Relaxed surfaces of CsBSi3P4 (C2/m)

Miller indices refer to the conventional cell with roughly a = 12.0 Å, b = 6.9 Å, c = 10.1 Å, beta = 101.4°. A slab's termination, or an adsorbate's site, needn't be the most stable one. Unless it was free, the lattice is the bulk crystal's, which may come from another functional.

A (001) slab (4 B, 4 Cs, 16 P and 12 Si atoms), relaxed in r2SCAN+rVV10:
36
Lattice="6.9314 0 0 3.4657 6.011 0 0 0 35.7128" pbc="T T F"
Cs 6.931 2.999 8.349
P 3.466 0.909 10.783
P 6.931 0.817 11.001
P 5.09 4.091 10.988
P 8.773 4.091 10.988
Si 1.774 1.985 11.782
Si 5.157 1.985 11.782
B 3.466 4.963 11.822
Si 6.931 4.987 12.002
Si 3.466 4.981 13.851
B 6.931 5.01 14.031
Si 1.778 1.981 14.085
Si 5.153 1.981 14.085
P 6.931 3.137 14.855
P 5.298 5.886 14.864
P 8.564 5.886 14.864
P 3.466 3.06 15.089
Cs 6.931 0.958 17.753
Cs 6.931 4.961 17.959
P 3.466 2.86 20.624
P 1.633 0.033 20.849
P 5.298 0.033 20.849
P 6.931 2.782 20.858
Si 5.153 3.938 21.628
Si 8.71 3.938 21.628
B 6.931 0.909 21.682
Si 3.466 0.939 21.862
Si 6.931 0.932 23.711
B 3.466 0.956 23.891
Si 5.157 3.934 23.931
Si 8.705 3.934 23.931
P 1.842 1.829 24.725
P 5.09 1.829 24.725
P 6.931 5.102 24.712
P 3.466 5.011 24.93
Cs 6.931 2.921 27.364

A (001) slab (6 B, 6 Cs, 24 P and 18 Si atoms), relaxed in r2SCAN+rVV10 with the first 20 atoms held:
54
Lattice="6.9314 0 0 3.4657 6.011 0 0 0 45.4924" pbc="T T F"
Cs 6.931 0.97 17.743
Cs 6.931 4.949 17.97
P 3.466 2.863 20.535
P 1.631 0.044 20.794
P 5.3 0.044 20.794
P 6.931 2.786 20.835
B 6.931 0.909 21.646
Si 5.136 3.944 21.591
Si 8.727 3.944 21.591
Si 3.466 0.955 21.818
Si 6.931 0.926 23.674
B 3.466 0.972 23.847
Si 5.136 3.948 23.901
Si 8.727 3.948 23.901
P 1.835 1.837 24.698
P 5.097 1.837 24.698
P 6.931 5.107 24.657
P 3.466 5.03 24.957
Cs 6.931 2.943 27.523
Cs 3.466 0.911 27.749
Cs 6.931 2.999 8.349
P 3.466 0.909 10.783
P 6.931 0.817 11.001
P 5.09 4.091 10.988
P 8.773 4.091 10.988
Si 1.774 1.985 11.782
Si 5.157 1.985 11.782
B 3.466 4.963 11.822
Si 6.931 4.987 12.002
Si 3.466 4.981 13.851
B 6.931 5.01 14.031
Si 1.778 1.981 14.085
Si 5.153 1.981 14.085
P 6.931 3.137 14.855
P 5.298 5.886 14.864
P 8.564 5.886 14.864
P 3.466 3.06 15.089
P 3.466 4.833 30.404
P 1.633 2.006 30.628
P 5.298 2.006 30.628
P 6.931 4.755 30.637
Si 5.153 5.911 31.407
Si 8.71 5.911 31.407
B 6.931 2.882 31.462
Si 3.466 2.912 31.641
Si 6.931 2.905 33.49
B 3.466 2.929 33.671
Si 5.157 5.908 33.711
Si 8.705 5.908 33.711
P 3.466 1.064 34.492
P 5.09 3.802 34.505
P 8.773 3.802 34.505
P 6.931 0.973 34.71
Cs 6.931 4.894 37.143
